Relaxed crystal structures

BaMg2O3 (Cmc21), no spin, relaxed in r2SCAN:
{"group": "Cmc2_1", "cell": {"a": 10.668, "b": 6.069, "c": 5.572}, "sites": [["Ba", "4a", 0, 0.2974, 0.94], ["Mg", "8b", 0.1792, 0.8357, -0.0458], ["O", "8b", 0.2103, 0.878, 0.2992], ["O", "4a", 0, 0.252, 0.4285]]}

BaMg2O3 (Immm), no spin, relaxed in r2SCAN:
{"group": "Immm", "cell": {"a": 3.595, "b": 4.163, "c": 10.56}, "sites": [["Ba", "2a", 0, 0, 0], ["Mg", "4i", 0, 0, 0.3088], ["O", "2c", 0.5, 0.5, 0], ["O", "4j", 0.5, 0, 0.2169]]}

CsDyZnTe3 (Cmcm), relaxed in r2SCAN:
{"group": "Cmcm", "cell": {"a": 4.411, "b": 17.086, "c": 11.697}, "sites": [["Cs", "4c", 0, 0.2548, 0.25], ["Dy", "4a", 0, 0, 0], ["Zn", "4c", 0, 0.5382, 0.25], ["Te", "4c", 0, 0.9419, 0.25], ["Te", "8f", 0, 0.3802, 0.5586]]}
